Relaxed point defects in K2NbTaO6 (P4mm)

Each is one defect in a periodic cell, named by the atoms that it adds and removes. Nearby atoms may have rearranged, and its site needn't be the most stable one. Unless it was free, the lattice is the bulk crystal's, which may come from another functional.

Ta in place of one O atom (K16Nb8O47Ta9, charge +5), loosely relaxed in r2SCAN:
80
Lattice="-7.9648 -7.9648 0 7.9648 -7.9648 0 0 -7.9648 8.0915" pbc="T T T"
O 2.013 -9.945 0.008
O -5.771 -9.726 0.005
O 2.016 -5.985 0.007
Ta -6.537 -7.955 0.354
O 0.39 -14.59 1.637
O -7.563 -9.292 1.65
O -1.78 -11.966 1.971
O 1.877 -11.946 1.975
O -3.931 -9.934 2.017
O 0.048 -9.882 2.012
Nb 1.925 -9.907 1.979
O 2.122 -7.964 2.021
O 5.853 -7.962 1.988
O -1.913 -7.95 1.984
O -3.938 -5.961 2.022
O 0.055 -6.02 2.01
Nb 1.93 -6.031 1.978
O -1.775 -3.95 1.974
O 1.904 -3.979 1.977
Nb -2.124 -13.947 2.053
O -3.977 -13.806 2.068
O 3.979 -10.095 2.072
Nb -1.965 -10.001 2.054
Nb 5.836 -9.997 2.053
Nb -1.967 -5.993 2.059
Nb 2.111 -13.795 2.193
Nb -5.852 -10.097 2.19
O -1.896 -17.921 3.96
K -0.029 -15.931 4.042
O -1.888 -13.932 3.954
O -1.975 -9.995 3.984
K -3.955 -7.967 4.044
O -1.973 -5.932 3.987
K -0.014 -19.932 4.082
O 1.957 -17.879 4.059
K -3.945 -15.935 4.062
O 1.953 -13.98 4.059
K -3.945 -11.978 4.081
K -0.012 -11.929 4.088
K 4.021 -11.923 4.088
O 1.975 -9.908 4.064
K -0.041 -7.969 4.089
O 1.977 -6.022 4.06
O -2.153 -7.964 5.883
O 0.022 -17.946 6.047
O -1.951 -15.929 5.991
O -3.977 -13.974 5.984
Ta -5.931 -13.893 5.958
O 0.023 -13.911 6.049
O 3.93 -13.889 5.997
Ta 5.955 -13.886 6.042
O -2.013 -11.965 5.957
O 5.952 -11.929 5.964
O -4.034 -10.005 5.996
Ta -2.012 -10.011 6.041
Ta 2.031 -10 5.963
O 3.986 -9.919 5.99
O 1.972 -19.946 6.121
Ta -1.942 -17.917 6.093
Ta 2.002 -17.905 6.129
O 1.985 -15.93 6.097
Ta 2.004 -13.958 6.132
O 7.937 -13.975 6.108
Ta -1.941 -13.942 6.097
O 1.974 -11.912 6.125
O -0.028 -9.922 6.109
O -6.082 -15.926 6.361
K 7.013 -15.941 7.916
O -1.959 -17.95 8.024
K -3.644 -15.932 8.038
K 3.933 -15.935 8.036
O -1.962 -13.905 8.023
O 5.852 -13.84 8.012
O -2.121 -10.06 8.009
K -0.003 -19.976 8.055
K -3.968 -19.867 8.052
K -0.025 -15.932 8.055
O -5.771 -14.154 8.09
K -3.97 -12 8.053
K -0.004 -11.89 8.059

Ta in place of one O atom (K16Nb8O47Ta9, charge +7), loosely relaxed in r2SCAN:
80
Lattice="-7.9648 -7.9648 0 7.9648 -7.9648 0 0 -7.9648 8.0915" pbc="T T T"
O 1.998 -9.965 0.022
O -6.061 -9.707 0.016
O 2.039 -5.975 0.005
Ta -6.345 -7.711 0.229
O 0.491 -14.62 1.485
O -5.374 -8.152 1.839
O -1.926 -11.971 1.937
O -5.76 -11.897 1.941
Nb 1.959 -5.992 1.941
O 0.02 -17.826 1.983
Nb -2.114 -14.032 2.042
O 1.859 -11.94 2.047
O 3.968 -10.074 2.036
Nb -1.732 -10.04 2.031
Nb 2.084 -9.865 2.005
O -2.022 -7.996 1.965
O 2.053 -7.951 2.011
O 5.927 -8.02 1.978
O 0.067 -5.938 1.978
O -1.878 -3.993 1.984
O -3.96 -13.947 2.069
O 4.054 -13.809 2.11
Nb 5.903 -10.073 2.12
O 0.077 -9.945 2.055
Nb -1.938 -6.052 2.093
Nb -6.137 -10.079 2.171
Nb 2.183 -13.729 2.261
O -1.82 -13.967 3.921
O -2.137 -9.994 3.901
K -3.915 -11.988 4.024
O 5.984 -10.009 4.013
O -5.951 -9.943 4.026
O -1.89 -5.989 4.003
O 1.973 -5.97 4.001
K -3.918 -15.965 4.076
K -0.014 -15.945 4.068
O 1.945 -13.967 4.081
K -0.011 -11.959 4.097
K 7.934 -11.985 4.108
O 2.015 -9.903 4.063
K -3.935 -7.97 4.094
K -0.004 -7.979 4.101
K 4.063 -11.943 4.154
O -3.944 -13.987 5.902
Ta -5.869 -13.828 5.86
O -2.001 -11.992 5.916
O -2.079 -7.989 5.928
O -1.92 -15.963 5.98
O 3.976 -13.924 6.02
O 5.995 -11.971 6.019
Ta -2.042 -10.059 6.036
Ta 1.995 -10.051 5.973
O -4.037 -10.006 5.995
O -0.031 -9.96 6.007
O 1.996 -19.927 6.092
Ta -1.949 -17.967 6.111
O 0.019 -17.962 6.053
O -4.002 -17.901 6.082
Ta 2.005 -17.902 6.147
O 1.997 -15.94 6.097
Ta -1.9 -13.972 6.09
Ta 2.04 -13.984 6.138
Ta 6.018 -13.97 6.1
O 0.056 -13.93 6.056
O 1.995 -11.932 6.122
O -7.9 -14.015 6.183
O -6.052 -15.882 6.359
K 7.2 -16.161 7.943
K -3.556 -15.951 7.959
K 3.99 -15.965 8.038
O 5.952 -13.963 8.035
O -1.957 -13.934 8.007
K -3.915 -11.99 8.046
K 4.042 -11.97 8.027
K -0.036 -11.943 8.032
O -2.129 -10.112 7.967
K 0.035 -20.003 8.063
O -1.996 -17.969 8.077
K 0.003 -15.936 8.051
O -5.492 -14.055 8.076

Ta in place of one O atom (K16Nb8O47Ta9, charge +6, atomic moments summing to 0.7 μB), loosely relaxed in r2SCAN:
80
Lattice="-7.9648 -7.9648 0 7.9648 -7.9648 0 0 -7.9648 8.0915" pbc="T T T"
O 2.005 -9.947 0.01
O -5.691 -9.713 0.004
O -5.689 -6.215 0.006
O 2.008 -5.984 0.008
Ta -6.49 -7.962 0.26
O 0.496 -14.643 1.624
O -7.461 -9.246 1.63
O -1.805 -11.958 1.975
O 1.85 -11.921 1.991
O -3.955 -9.884 2.027
O 0.033 -9.869 2.009
Nb 1.911 -9.877 1.967
O -1.922 -7.95 1.99
O 2.125 -7.963 2.021
O 5.865 -7.96 1.997
Nb 1.911 -6.05 1.967
O -3.963 -6.014 2.031
O 0.04 -6.03 2.008
O -1.803 -3.956 1.977
O 1.879 -4.003 1.986
Nb -2.163 -13.944 2.056
O -4.003 -13.802 2.08
O 3.955 -10.099 2.082
Nb -1.966 -9.998 2.059
Nb 5.801 -10.001 2.056
Nb -1.971 -5.997 2.065
Nb 2.116 -13.723 2.193
Nb -5.84 -10.163 2.191
K -0.033 -15.931 4.03
O -1.895 -13.926 3.953
O -1.975 -9.991 3.989
O 6.065 -9.96 3.957
O -1.974 -5.936 3.994
O 1.958 -17.901 4.052
K -3.946 -15.934 4.067
O 1.953 -13.959 4.053
K -3.932 -11.972 4.094
K 7.932 -11.967 4.086
K -0.031 -11.929 4.094
K 4.033 -11.93 4.096
O 1.961 -9.913 4.054
K -3.951 -7.966 4.064
K -0.051 -7.967 4.103
O 1.962 -6.016 4.053
Ta -5.93 -13.864 5.937
Ta 2.033 -10.031 5.939
O -2.142 -7.964 5.899
O 0.024 -17.948 6.043
O -1.945 -15.928 5.986
O -3.984 -13.985 5.971
O 0.024 -13.91 6.045
O 3.931 -13.894 6.007
O -2.018 -11.962 5.968
O 5.948 -11.931 5.971
O -4.034 -10 6.006
O 3.98 -9.91 5.973
O -0.02 -21.931 6.137
O 1.977 -19.941 6.123
Ta -1.939 -17.918 6.089
Ta 2 -17.897 6.124
O 1.982 -15.93 6.088
Ta 2.002 -13.966 6.125
Ta -1.938 -13.941 6.094
Ta 5.955 -13.888 6.052
O 1.977 -11.919 6.122
Ta -2.012 -10.007 6.051
O -0.021 -9.931 6.136
O -6.147 -15.928 6.359
K 7.026 -15.936 7.94
K -0.022 -19.96 8.049
K -3.96 -19.87 8.041
O -1.964 -17.953 8.024
K -3.598 -15.933 8.025
K -0.037 -15.931 8.043
K 3.935 -15.934 8.027
O -1.967 -13.904 8.024
O 5.855 -13.843 8.03
K -3.96 -11.996 8.044
O -2.118 -10.052 8.025
K -0.022 -11.904 8.054

Ta in place of one K atom (K15Nb8O48Ta9, charge +4), loosely relaxed in r2SCAN:
80
Lattice="-7.9648 -7.9648 0 7.9648 -7.9648 0 0 -7.9648 8.0915" pbc="T T T"
O 1.972 -5.986 0.003
Ta 0.142 -15.869 0.776
O -1.661 -15.924 1.838
O 0.034 -17.639 1.892
O -1.923 -12.004 1.886
O 1.958 -11.977 1.888
O -4.034 -9.901 1.878
O 4.024 -9.895 1.93
O -4.019 -6.014 1.887
O 4.032 -6.028 1.901
O -1.918 -3.936 1.92
O 1.945 -3.938 1.882
O 1.776 -15.904 1.965
O 0.054 -14.174 1.951
O 0.003 -9.961 2.004
O -1.98 -7.965 1.985
O 1.991 -7.96 2.022
O 0.007 -5.967 2.018
Nb -2.043 -13.891 2.126
Nb 5.924 -10.009 2.111
Nb -1.967 -9.937 2.06
Nb 1.968 -9.923 2.082
Nb -1.961 -6.002 2.074
Nb 1.967 -6.002 2.077
Nb 2.084 -13.843 2.205
Nb -5.907 -10.03 2.172
O -2.085 -10.024 3.936
O -5.905 -13.851 3.973
O -2.015 -13.949 3.999
O 5.883 -13.892 3.957
O -5.97 -9.994 4.023
O 2.035 -10.037 3.979
O 5.959 -9.952 4.001
K -0.029 -7.977 3.996
K -0.012 -19.879 4.079
K -3.939 -15.934 4.071
K 3.965 -15.935 4.09
O 2.035 -13.875 4.054
K -3.972 -11.956 4.145
K -0.013 -11.974 4.085
K 0.003 -15.931 4.208
K 4.009 -11.926 4.169
O 1.999 -7.962 5.72
O -0.032 -9.979 5.8
O -2.026 -7.978 5.831
O -0.017 -5.958 5.76
O -2.02 -15.933 6.042
O 1.99 -15.925 6.05
O 1.966 -19.95 6.138
O -0.017 -17.927 6.06
O 3.974 -17.931 6.089
Ta -6.006 -13.999 6.058
Ta 6.061 -13.995 6.1
O -0.01 -13.933 6.061
O 4 -13.938 6.144
O 5.96 -11.98 6.105
O -2.017 -11.943 6.064
Ta -1.935 -9.927 6.101
Ta 1.947 -9.881 6.073
O -4.051 -17.912 6.152
Ta -1.973 -17.93 6.173
Ta 2.024 -17.93 6.201
O -4.046 -13.949 6.154
Ta -1.968 -13.934 6.181
Ta 2.035 -13.923 6.213
O 1.969 -11.905 6.154
O -6.503 -14.477 7.94
O 1.461 -9.374 7.947
O 6.443 -14.34 7.983
O -1.725 -9.711 7.992
K 0.009 -19.954 8.07
K -3.961 -19.908 8.073
O -1.996 -17.919 8.061
O 1.979 -17.904 8.084
K -4.015 -15.924 8.071
K 0.001 -15.931 8.08
K 4.042 -15.939 8.069
O -1.989 -13.937 8.069
K -3.95 -11.932 8.071
K -0.006 -11.9 8.067

Nb in place of one O atom (K16Nb9O47Ta8, charge +3), loosely relaxed in r2SCAN:
80
Lattice="-7.9648 -7.9648 0 7.9648 -7.9648 0 0 -7.9648 8.0915" pbc="T T T"
Nb -5.457 -7.964 0.551
O -4.262 -9.391 1.717
O -4.261 -6.537 1.717
O 2.062 -11.912 1.941
O -1.89 -7.963 1.915
O 2.056 -4.017 1.941
O -0.044 -17.864 2.017
O -0.04 -13.989 2.019
O 5.79 -11.969 1.956
O -2.177 -11.919 1.956
Nb -1.916 -9.961 2.047
O -0.037 -10.049 2.028
Nb 2.036 -9.919 2.043
O 3.939 -9.897 1.995
O 1.876 -7.964 2.003
O 5.902 -7.961 1.975
Nb -1.916 -5.988 2.046
Nb 2.036 -6.011 2.042
O 3.939 -6.025 1.995
O -0.038 -5.881 2.027
Nb -2.008 -13.942 2.059
Nb 5.952 -9.976 2.059
Nb 1.901 -13.812 2.188
Nb -6.064 -10.084 2.189
O 5.858 -13.956 3.949
O -2.012 -13.894 3.982
O 5.954 -9.999 3.981
O -2.105 -9.937 3.951
O 2.005 -17.898 4.075
K -3.949 -15.932 4.08
K 0.002 -15.93 4.051
K 3.991 -15.931 4.074
O 2.007 -13.961 4.075
K -3.972 -11.96 4.078
K -0.007 -11.898 4.071
K 3.993 -11.936 4.08
O 1.985 -9.898 4.064
K -0.015 -7.967 4.062
O 1.984 -6.033 4.065
K -0.006 -4.035 4.072
O -1.842 -15.929 5.876
O 5.979 -11.965 5.949
Ta -1.903 -17.975 6.043
O 0.031 -17.976 5.99
Ta -1.904 -13.885 6.042
O 0.031 -13.882 5.989
O -1.985 -11.928 5.95
O -0.023 -9.919 5.989
O -2.04 -7.964 6
O -0.023 -6.01 5.989
O -3.968 -17.903 6.056
O 1.981 -15.93 6.07
O -3.968 -13.957 6.057
Ta -5.933 -13.909 6.051
O 3.967 -13.916 6.052
Ta 5.991 -13.944 6.103
O -5.97 -11.971 6.086
O 1.994 -11.924 6.085
O -3.998 -9.978 6.052
Ta -1.974 -9.95 6.101
Ta 2.032 -9.987 6.052
Ta 2.032 -17.906 6.154
Ta 2.031 -13.956 6.154
O -5.908 -15.929 6.377
K -3.172 -15.931 7.796
O -1.908 -18.001 7.985
K 7.683 -15.93 8.05
O -1.909 -13.857 7.986
O 5.948 -13.913 8.019
O -2.017 -9.98 8.018
O 1.856 -21.969 8.059
K -3.983 -19.868 8.065
K 0.005 -19.942 8.078
O 1.958 -17.897 8.077
K 0.052 -15.931 8.056
K 3.991 -15.931 8.078
O 1.958 -13.963 8.078
K -3.983 -11.994 8.064
K 0.006 -11.92 8.076
O 1.856 -9.889 8.059

Nb in place of one O atom (K16Nb9O47Ta8, charge +5), loosely relaxed in r2SCAN:
80
Lattice="-7.9648 -7.9648 0 7.9648 -7.9648 0 0 -7.9648 8.0915" pbc="T T T"
O 2.016 -9.946 0.006
O -5.763 -9.743 0.005
O -5.765 -6.185 0.005
O 2.016 -5.984 0.005
Nb -6.542 -7.964 0.31
O 0.371 -14.551 1.67
O -7.591 -9.342 1.672
O -1.795 -11.96 1.973
O 1.893 -11.944 1.98
O -3.941 -9.905 2.018
O 0.05 -9.893 2.008
Nb 1.926 -9.9 1.969
O -1.9 -7.955 1.98
O 2.116 -7.964 2.023
O 5.851 -7.96 1.999
O -3.947 -6.007 2.02
O 0.053 -6.017 2.009
Nb 1.924 -6.03 1.968
O -1.794 -3.958 1.975
O 1.91 -3.982 1.979
Nb -2.126 -13.941 2.06
O -3.979 -13.812 2.069
O 3.984 -10.084 2.07
Nb -1.975 -9.989 2.058
Nb 5.841 -9.993 2.06
Nb -1.977 -5.99 2.06
Nb 2.091 -13.787 2.187
Nb -5.87 -10.103 2.186
O -1.893 -17.925 3.963
K -0.032 -15.93 4.045
O -1.891 -13.928 3.96
O -1.971 -9.988 3.987
O -1.973 -5.939 3.989
O 1.96 -17.878 4.058
K -3.948 -15.933 4.063
O 1.959 -13.981 4.057
K -3.941 -11.972 4.078
K 7.947 -11.971 4.081
K -0.016 -11.927 4.085
K 4.024 -11.928 4.079
O 1.976 -9.919 4.054
K -3.955 -7.967 4.054
K -0.039 -7.967 4.087
O 1.977 -6.011 4.054
Ta -5.931 -13.891 5.944
Ta 2.033 -10.004 5.944
O -2.147 -7.964 5.894
O 0.025 -17.944 6.047
O -1.953 -15.928 5.993
O -3.973 -13.962 5.986
O 0.025 -13.915 6.048
O 3.935 -13.889 5.997
Ta 5.953 -13.887 6.049
O -2.003 -11.96 5.961
O 5.962 -11.933 5.964
O -4.029 -10.006 5.997
Ta -2.012 -10.006 6.049
O 3.991 -9.932 5.987
O 1.973 -19.943 6.122
Ta -1.944 -17.918 6.097
Ta 2.003 -17.905 6.124
O 1.989 -15.93 6.097
Ta 2.003 -13.957 6.125
O 7.947 -13.987 6.12
Ta -1.943 -13.939 6.1
O 1.974 -11.916 6.122
O -0.017 -9.909 6.12
O -6.037 -15.929 6.307
K 7.01 -15.934 7.94
O -1.962 -17.949 8.024
K -3.656 -15.932 8.036
K 3.932 -15.933 8.039
O -1.964 -13.907 8.024
O 5.851 -13.839 8.014
O -2.117 -10.056 8.011
K -0.007 -19.971 8.057
K -3.967 -19.868 8.054
K -0.026 -15.93 8.053
K -3.967 -11.995 8.057
K -0.007 -11.893 8.06

Nb in place of one O atom (K16Nb9O47Ta8, charge +7), loosely relaxed in r2SCAN:
80
Lattice="-7.9648 -7.9648 0 7.9648 -7.9648 0 0 -7.9648 8.0915" pbc="T T T"
O 2 -9.967 0.018
O -6.023 -9.707 0.015
O 2.042 -5.975 0
Nb -6.355 -7.694 0.212
O 0.459 -14.574 1.5
O -1.927 -11.971 1.937
O -5.769 -11.888 1.936
O -5.402 -8.132 1.865
Nb 1.961 -5.988 1.935
O 0.012 -17.822 1.969
Nb -2.109 -14.032 2.047
O 1.869 -11.944 2.048
O 3.968 -10.073 2.04
Nb -1.737 -10.041 2.033
Nb 2.086 -9.87 1.997
O -2.024 -7.998 1.967
O 2.052 -7.952 2.009
O 5.915 -8.022 1.987
O 0.068 -5.94 1.975
O -1.883 -3.996 1.985
O -3.96 -13.944 2.068
O 4.049 -13.821 2.106
Nb 5.904 -10.077 2.126
O 0.077 -9.946 2.058
Nb -1.939 -6.056 2.095
Nb -6.146 -10.062 2.159
Nb 2.168 -13.745 2.259
O -1.821 -13.967 3.925
O -2.133 -9.994 3.905
K -3.909 -11.982 4.017
O 5.989 -10.01 4.017
O -5.952 -9.944 4.02
O -1.887 -5.991 4.004
O 1.971 -5.962 3.995
K -3.922 -15.965 4.079
K -0.011 -15.945 4.063
O 1.941 -13.965 4.083
K -0.011 -11.961 4.097
K 7.931 -11.985 4.103
O 2.016 -9.91 4.061
K -3.932 -7.974 4.093
K 0.001 -7.981 4.104
K 4.067 -11.949 4.151
O -3.946 -13.982 5.902
Ta -5.871 -13.826 5.851
O -1.996 -11.994 5.917
O -2.076 -7.99 5.93
O -1.92 -15.964 5.981
O 3.98 -13.925 6.019
O 6.004 -11.974 6.019
Ta -2.039 -10.061 6.041
Ta 2 -10.055 5.968
O -4.035 -10.006 5.994
O -0.023 -9.959 6.019
Ta -1.951 -17.969 6.119
O 0.022 -17.96 6.053
O -3.995 -17.91 6.074
Ta 2.006 -17.899 6.138
O 1.999 -15.94 6.093
Ta -1.902 -13.976 6.096
Ta 2.042 -13.983 6.134
Ta 6.018 -13.974 6.104
O 0.057 -13.933 6.061
O -5.969 -11.96 6.081
O 1.998 -11.936 6.117
O -7.889 -14.031 6.2
O -6.03 -15.887 6.338
K 7.171 -16.168 7.958
K -3.565 -15.96 7.967
K 3.99 -15.965 8.04
O 5.944 -13.964 8.034
O -1.959 -13.936 8.009
K -3.914 -11.989 8.048
K 4.045 -11.968 8.031
K -0.036 -11.942 8.035
O -2.137 -10.117 7.967
K 0.039 -20.008 8.067
O -1.992 -17.971 8.08
K 0 -15.937 8.054
O -5.492 -14.038 8.07

Nb in place of one O atom (K16Nb9O47Ta8, charge -1), loosely relaxed in r2SCAN:
80
Lattice="-7.9648 -7.9648 0 7.9648 -7.9648 0 0 -7.9648 8.0915" pbc="T T T"
Nb -5.97 -7.963 1.578
O -0.041 -13.975 1.921
O -3.94 -9.938 1.92
O -1.972 -7.965 1.922
O 5.941 -7.966 1.92
O -3.939 -5.989 1.922
O -0.043 -1.961 1.924
O -1.98 -11.95 1.954
O 3.982 -9.953 1.98
O -0.002 -9.935 1.979
Nb 1.997 -9.928 2
O 0 -5.994 1.979
Nb 1.997 -6.003 2
O 3.984 -5.978 1.981
O -1.983 -3.981 1.954
Nb -1.982 -13.943 2.053
Nb 1.997 -13.801 2.106
O 1.982 -11.849 2.086
Nb -5.969 -10.094 2.104
Nb -1.99 -9.955 2.05
Nb 5.982 -9.957 2.053
O 2.003 -7.965 2.096
Nb -1.99 -5.978 2.05
O 1.985 -4.082 2.086
O -1.976 -13.944 4
K -3.981 -11.973 4.034
K 0.007 -11.918 4.038
K 3.984 -11.923 4.036
O -2.019 -9.954 3.997
O 1.985 -9.954 4.048
O 5.987 -9.952 4
K 0.005 -7.966 4.021
K 3.987 -7.966 4.02
O -2.017 -5.977 3.998
O 1.986 -5.977 4.048
K 0.008 -4.013 4.036
O 1.984 -17.925 4.12
K -0.039 -15.93 4.113
K 4.029 -15.93 4.113
O 1.984 -13.934 4.121
O 0.001 -17.936 6.04
O -1.964 -15.93 5.987
Ta -5.952 -13.954 6.043
O -3.965 -13.944 6.011
O 0.001 -13.924 6.042
O 3.977 -13.926 6.039
O -1.998 -11.949 5.976
O 5.967 -11.947 5.976
O -3.988 -9.969 6.038
O -0.026 -9.955 6.01
O 3.999 -9.953 6.011
Ta 2.013 -9.945 6.043
O -2.026 -7.965 5.985
O 1.982 -7.966 5.995
O -0.025 -5.977 6.012
O 1.986 -19.919 6.089
Ta -1.961 -17.936 6.083
Ta 2.009 -17.93 6.077
O 1.986 -15.93 6.081
Ta -1.961 -13.925 6.083
Ta 2.009 -13.933 6.078
Ta 5.98 -13.926 6.083
O 1.986 -11.942 6.089
Ta -1.985 -9.971 6.083
K -3.765 -15.931 7.884
K 7.751 -15.932 7.887
O -1.972 -17.94 7.998
O -5.976 -14.009 7.992
O -1.972 -13.922 7.998
O 5.942 -13.923 7.996
O -2.023 -9.973 7.996
O 1.986 -9.89 7.992
K 0.015 -19.925 8.086
O 1.985 -17.897 8.07
K 0.01 -15.931 8.08
K 3.982 -15.931 8.079
O 1.986 -13.964 8.071
K -3.985 -11.958 8.084
K 0.015 -11.937 8.086
K 3.98 -11.939 8.085

Nb in place of one O atom (K16Nb9O47Ta8, charge +4, atomic moments summing to 0.9 μB), loosely relaxed in r2SCAN:
80
Lattice="-7.9648 -7.9648 0 7.9648 -7.9648 0 0 -7.9648 8.0915" pbc="T T T"
Nb -5.452 -7.964 0.458
O -4.312 -9.369 1.695
O -4.31 -6.561 1.694
O -1.891 -7.964 1.935
O -0.035 -13.971 2.019
O -5.894 -11.968 1.965
O 5.784 -11.967 1.96
O -2.182 -11.922 1.96
O 2.078 -11.925 1.966
O -0.023 -10.061 2.035
Nb 2.047 -9.906 2.032
O 3.938 -9.893 1.996
O 7.927 -9.915 2.018
O 1.873 -7.964 2.006
O 5.903 -7.96 1.98
Nb -1.893 -5.982 2.05
Nb 2.047 -6.023 2.032
O 3.936 -6.028 1.997
O -0.024 -5.869 2.034
Nb -2.005 -13.94 2.06
Nb -1.893 -9.967 2.05
Nb 5.958 -9.978 2.059
Nb 1.898 -13.793 2.197
Nb -6.069 -10.101 2.197
O 5.859 -13.95 3.947
O -2.105 -9.942 3.949
O -2.012 -13.897 3.982
O 5.953 -9.997 3.981
O 2.008 -17.896 4.066
K -3.936 -15.931 4.088
K -0.003 -15.931 4.05
O 2.009 -13.964 4.066
K -3.959 -11.96 4.084
K 7.945 -11.997 4.078
K -0.02 -11.901 4.078
K 4.005 -11.936 4.087
O 1.99 -9.901 4.057
K -3.965 -7.965 4.062
K -0.024 -7.967 4.065
O 1.989 -6.03 4.058
O -1.84 -15.929 5.88
Ta -1.905 -17.977 6.044
O 0.036 -17.976 5.99
Ta -5.941 -13.901 6.018
Ta -1.906 -13.883 6.044
O 0.036 -13.883 5.99
O 5.977 -11.964 5.952
O -1.988 -11.93 5.954
Ta 2.024 -9.995 6.019
O -0.022 -9.921 5.983
O -2.043 -7.964 5.996
O -0.022 -6.008 5.984
O -3.975 -17.896 6.072
O 1.982 -15.93 6.079
O -3.975 -13.964 6.072
O 3.959 -13.914 6.051
Ta 5.987 -13.944 6.102
O -5.97 -11.973 6.096
O 1.995 -11.921 6.096
O -4.005 -9.979 6.051
Ta -1.978 -9.951 6.102
Ta 2.03 -17.904 6.159
Ta 2.029 -13.958 6.158
O -5.911 -15.93 6.364
K -3.12 -15.931 7.834
O -1.897 -18.006 7.992
K 7.659 -15.931 8.044
O -1.899 -13.853 7.993
O 5.945 -13.911 8.018
O -2.021 -9.982 8.019
O 1.827 -22.024 8.064
K -3.974 -19.862 8.062
K 0 -19.949 8.07
O 1.958 -17.907 8.089
K 0.051 -15.932 8.054
K 4.007 -15.93 8.071
O 1.958 -13.953 8.089
K -3.974 -12 8.061
K 0 -11.912 8.069
O 1.827 -9.835 8.064

Nb in place of one O atom (K16Nb9O47Ta8, charge +6, atomic moments summing to 0.9 μB), loosely relaxed in r2SCAN:
80
Lattice="-7.9648 -7.9648 0 7.9648 -7.9648 0 0 -7.9648 8.0915" pbc="T T T"
O 2.002 -9.973 0.013
O -5.998 -9.727 0.049
Nb -6.359 -7.678 0.325
O 0.379 -14.543 1.59
O -1.926 -11.969 1.932
O -5.766 -11.914 1.949
O -5.359 -8.19 1.936
Nb 1.977 -6.021 1.945
O -0.001 -17.828 1.971
Nb -2.075 -14.035 2.037
O 4.054 -13.838 2.05
O 3.975 -10.072 2.035
Nb -1.743 -10.031 2.03
Nb 2.091 -9.915 2.009
O -2.037 -8.005 1.959
O 2.06 -7.968 1.999
O 5.905 -8.03 1.972
O 0.07 -5.956 1.977
O -1.89 -4.002 1.977
O -3.938 -13.95 2.053
O 1.87 -11.929 2.058
Nb 5.92 -10.073 2.12
O 0.07 -9.927 2.051
Nb -1.938 -6.052 2.081
Nb 2.162 -13.773 2.228
Nb -6.143 -10.085 2.155
O -1.813 -13.97 3.922
O -2.129 -9.996 3.907
K -3.912 -11.995 4.018
O -5.958 -9.961 4.026
O 5.986 -10.01 4.013
O -1.912 -5.991 3.992
O 1.988 -5.995 3.999
K -3.921 -15.959 4.071
K 0.006 -15.946 4.069
K 4.032 -15.936 4.105
O 1.962 -13.954 4.087
K 0.007 -11.958 4.096
K 4.045 -11.952 4.137
K 7.939 -11.996 4.099
O 2.016 -9.887 4.079
K 0.005 -7.977 4.099
O -3.933 -13.975 5.906
Ta -5.872 -13.849 5.881
O -1.987 -11.991 5.915
O -2.077 -7.991 5.928
O -1.92 -15.962 5.978
O 3.98 -13.92 6.021
O 5.992 -11.968 6.012
Ta -2.039 -10.056 6.041
O -4.029 -10.01 5.996
O -0.024 -9.953 6.021
Ta 2 -10.017 5.999
Ta -1.957 -17.966 6.118
O 0.016 -17.96 6.057
O -3.989 -17.903 6.073
Ta 2.004 -17.906 6.137
O 2.001 -15.94 6.088
O -7.918 -14.005 6.139
Ta -1.901 -13.973 6.088
Ta 2.043 -13.971 6.12
Ta 6.018 -13.967 6.091
O 0.057 -13.931 6.056
O -5.971 -11.96 6.053
O 1.998 -11.917 6.131
O -6.014 -15.874 6.366
K 7.204 -16.162 7.93
K 3.988 -15.966 8.039
K -3.597 -15.938 7.954
O 5.953 -13.964 8.024
O -5.617 -13.933 8.02
O -1.949 -13.938 8.002
K -3.914 -11.991 8.043
K 4.04 -11.972 8.035
K -0.023 -11.949 8.038
O -2.126 -10.109 7.967
K 0.047 -20.01 8.062
O -2.003 -17.962 8.076
K 0.012 -15.936 8.052
O 2.042 -13.948 8.089

Nb in place of one K atom (K15Nb9O48Ta8, charge +4), loosely relaxed in r2SCAN:
80
Lattice="-7.9648 -7.9648 0 7.9648 -7.9648 0 0 -7.9648 8.0915" pbc="T T T"
Nb 0.324 -15.922 0.834
O -1.572 -15.925 1.594
O 0.072 -14.144 1.876
O 1.978 -11.95 1.88
O -4.006 -9.923 1.895
O -7.896 -9.749 1.862
O -4.009 -6.005 1.889
O 1.981 -3.98 1.882
O -1.929 -11.989 1.975
O 0.008 -9.966 1.996
O 4.015 -9.857 1.967
O -1.976 -7.964 1.96
O 1.964 -7.964 2.027
O 4.016 -6.07 1.966
O 0.008 -5.961 2.001
O -1.931 -3.94 1.975
O 1.817 -15.926 2.092
Nb -2.042 -13.878 2.067
Nb 5.927 -10.017 2.064
Nb -1.941 -9.929 2.069
Nb 1.979 -9.911 2.086
Nb -1.946 -6.006 2.069
Nb 1.973 -6.021 2.083
Nb 2.104 -13.798 2.187
Nb -5.86 -10.094 2.176
O -1.976 -17.836 3.955
O -1.98 -14.022 3.957
O -5.953 -13.866 3.993
O 1.998 -13.847 4.033
O -5.974 -10.041 4.024
O -2.059 -9.967 3.952
O 2.009 -10.031 3.99
O -2.067 -5.961 3.951
K -0.02 -19.902 4.092
K -3.952 -15.931 4.093
K 3.979 -15.931 4.098
K -3.955 -11.981 4.13
K -0.02 -11.953 4.096
K 4.012 -11.907 4.134
K -0.054 -7.968 4.051
K 0.003 -15.93 4.2
O 1.967 -7.968 5.762
O -0.04 -9.966 5.914
O -0.042 -5.961 5.899
O -0.013 -17.923 6.05
O -2.021 -15.929 6.044
O 1.983 -15.928 6.033
O 3.953 -13.92 6.044
O -2.025 -11.967 5.982
O 5.94 -11.926 5.982
O -4.012 -9.973 6.037
O -2.03 -7.965 5.995
O -4.048 -17.905 6.124
Ta -5.998 -13.993 6.064
O -4.051 -13.956 6.128
O -0.012 -13.934 6.051
Ta 6.007 -13.949 6.117
Ta -1.961 -9.945 6.118
Ta 1.967 -9.896 6.077
O 1.959 -19.959 6.152
Ta -1.963 -17.922 6.153
Ta 2.02 -17.93 6.194
Ta -1.962 -13.937 6.153
Ta 2.022 -13.924 6.197
O 1.96 -11.902 6.155
O -6.341 -17.402 8.016
O -6.37 -14.472 8.004
O 6.027 -13.918 8.004
O -1.95 -9.978 8.004
K -0.004 -19.935 8.065
O -1.989 -17.943 8.051
O 1.99 -17.897 8.084
K -3.964 -15.928 8.069
K 0 -15.93 8.07
K 4.026 -15.931 8.05
O 1.989 -13.963 8.09
O -1.988 -13.914 8.051
K 4.025 -11.958 8.058
K -3.944 -11.936 8.056
K -0.007 -11.924 8.066
